Relaxed surfaces of RuCd15Be8O24 (P1)

Miller indices refer to the conventional cell with roughly a = 7.6 Å, b = 10.1 Å, c = 7.6 Å, alpha = 90.0°, beta = 98.6°, gamma = 90.0°. A slab's termination, or an adsorbate's site, needn't be the most stable one. Unless it was free, the lattice is the bulk crystal's, which may come from another functional.

A (010) slab (16 Be, 30 Cd, 48 O and 2 Ru atoms, net moment 4.7 μB), relaxed in r2SCAN with the first 48 atoms held:
96
Lattice="7.6234 0 0 -1.1572 7.5494 0 0 0 33.1853" pbc="T T F"
O 6.44 1.328 12.21
O 2.033 5.107 12.224
O 3.075 0.885 12.263
O 6.317 4.69 12.286
Cd 4.612 2.574 12.423
Cd 0.22 3.102 12.424
Cd 0.204 6.373 12.43
Cd 3.463 6.852 12.421
Cd 6.811 0.704 14.309
Cd 2.408 4.48 14.316
Cd 2.438 1.196 14.364
Cd 5.63 4.958 14.373
O 0.912 2.786 14.5
O 4.209 3.193 14.509
O 4.133 6.585 14.514
O -0.162 6.994 14.524
O 3.924 0.929 15.942
O 6.321 2.135 15.879
Be 4.703 2.39 15.906
Be 0.024 3.113 15.876
O -0.442 4.674 15.873
O 1.922 5.931 15.883
Be 0.305 6.136 15.893
Be 3.249 6.911 15.897
O 0.937 2.763 17.249
O 4.289 3.28 17.243
O 4.145 6.555 17.258
O -0.19 6.906 17.319
Cd 6.828 0.688 17.436
Cd 2.448 4.45 17.394
Cd 2.398 1.099 17.497
Cd 5.747 5.027 17.502
Cd 4.626 2.656 19.321
Cd 0.229 3.078 19.322
Cd 3.481 6.901 19.315
O 6.398 1.353 19.502
O 2.009 5.092 19.497
Ru 0.412 6.367 19.52
O 3.15 0.971 19.575
O 6.395 4.728 19.583
O 0.87 0.305 20.806
Be 6.86 0.534 20.865
Be 2.218 1.294 20.911
O 1.724 2.843 20.913
O 4.112 4.08 20.899
Be 2.499 4.285 20.922
Be 5.453 5.059 20.921
O 4.952 6.62 20.899
O 4.631 6.654 7.204
Cd 2.616 1.138 7.338
O 0.794 2.389 7.307
Cd 2.006 4.478 7.307
Cd 7.099 0.704 7.393
O 3.824 3.202 7.356
O 0.729 6.427 7.544
Cd 5.518 4.736 7.563
Cd 3.616 6.75 9.117
Cd 4.46 2.451 9.325
Cd 0.166 3.08 9.342
O 6.337 1.354 9.504
O 1.986 5.175 9.521
Ru 0.487 6.488 9.477
O 3.029 0.586 9.553
O 6.633 4.987 9.562
O 0.84 0.24 10.767
Be 6.808 0.497 10.836
O 1.788 2.787 10.834
O 4.176 4.051 10.791
Be 2.208 1.216 10.899
Be 2.518 4.282 10.871
Be 5.508 5.078 10.887
O 4.94 6.59 10.878
O 3.041 0.932 22.315
O 6.426 1.35 22.268
O 6.281 4.725 22.336
O 2.024 5.124 22.284
Cd 4.594 2.595 22.422
Cd 0.182 3.136 22.422
Cd 0.189 6.381 22.411
Cd 3.42 6.89 22.419
Cd 6.803 0.714 24.422
Cd 2.409 4.482 24.431
Cd 2.355 1.247 24.454
O 0.896 2.844 24.512
O 4.196 3.262 24.509
Cd 5.577 5.02 24.461
O 4.131 6.628 24.513
O -0.188 7.042 24.492
Be 4.809 2.236 25.545
Be -0.215 3.289 25.541
Be 0.419 6.014 25.531
Be 3.018 7.065 25.543
O 3.983 0.995 25.812
O 6.304 2.28 25.789
O -0.404 4.771 25.801
O 1.913 6.056 25.785

A (010) slab (16 Be, 30 Cd, 48 O and 2 Ru atoms, net moment 6.6 μB), relaxed in r2SCAN with the first 48 atoms held:
96
Lattice="7.6234 0 0 -1.1572 7.5494 0 0 0 32.6734" pbc="T T F"
Cd 6.811 0.704 12.237
Cd 2.408 4.48 12.244
Cd 2.438 1.196 12.292
Cd 5.63 4.958 12.302
O 0.912 2.786 12.429
O 4.209 3.193 12.437
O 4.133 6.585 12.442
O -0.162 6.994 12.452
O 6.321 2.135 13.807
Be 4.703 2.39 13.834
Be 0.024 3.113 13.804
O -0.442 4.674 13.801
O 1.922 5.931 13.811
Be 0.305 6.136 13.822
Be 3.249 6.911 13.825
O 3.924 0.929 13.87
O 0.937 2.763 15.178
O 4.289 3.28 15.172
O 4.145 6.555 15.186
O -0.19 6.906 15.247
Cd 2.448 4.45 15.322
Cd 6.828 0.688 15.364
Cd 2.398 1.099 15.425
Cd 5.747 5.027 15.43
Cd 4.626 2.656 17.249
Cd 3.481 6.901 17.243
Cd 0.229 3.078 17.25
O 6.398 1.353 17.43
O 2.009 5.092 17.425
Ru 0.412 6.367 17.448
O 3.15 0.971 17.503
O 6.395 4.728 17.511
O 0.87 0.305 18.734
Be 6.86 0.534 18.794
Be 2.218 1.294 18.839
O 1.724 2.843 18.841
O 4.112 4.08 18.827
Be 5.453 5.059 18.85
O 4.952 6.62 18.827
Be 2.499 4.285 18.851
O 3.057 0.926 20.225
O 6.422 1.369 20.172
O 6.299 4.731 20.248
O 2.015 5.148 20.186
Cd 4.594 2.616 20.385
Cd 0.202 3.144 20.385
Cd 0.186 6.414 20.392
Cd 3.445 6.894 20.383
Cd 3.716 6.726 7.145
Cd 4.283 2.25 7.346
O 2.08 5.191 7.325
O 6.193 1.197 7.382
Cd -0.11 2.957 7.375
O 2.979 0.445 7.513
Ru 0.591 6.396 7.59
O 6.813 5.034 7.682
O 1.778 2.768 8.537
O 4.216 4.021 8.564
Be 2.548 4.258 8.649
O 0.785 0.253 8.721
Be 6.794 0.464 8.814
Be 2.136 1.191 8.797
Be 5.552 5.051 8.839
O 4.943 6.547 8.93
O 6.456 1.386 10.137
O 2.074 4.967 10.106
O 3.048 0.991 10.158
O 6.296 4.577 10.235
Cd 0.345 3.078 10.327
Cd 4.651 2.664 10.352
Cd 0.2 6.282 10.39
Cd 3.346 6.865 10.381
Cd 6.801 0.776 22.267
Cd 2.459 1.242 22.315
Cd 2.349 4.514 22.287
Cd 5.562 5.005 22.307
O 0.875 2.793 22.464
O 4.161 3.211 22.493
O 4.093 6.655 22.499
O -0.181 7.057 22.461
O -0.492 4.712 23.792
Be 0.229 6.183 23.85
O 6.295 2.17 23.896
Be 0.02 3.157 23.89
O 1.851 5.969 23.853
Be 3.187 6.917 23.919
O 3.885 0.958 23.988
Be 4.662 2.444 23.96
O 0.94 2.902 25.232
O -0.338 6.957 25.235
Cd 6.593 0.574 25.289
Cd 2.155 1.144 25.282
O 4.294 3.308 25.286
Cd 2.477 4.459 25.322
O 4.035 6.477 25.281
Cd 5.658 4.987 25.367
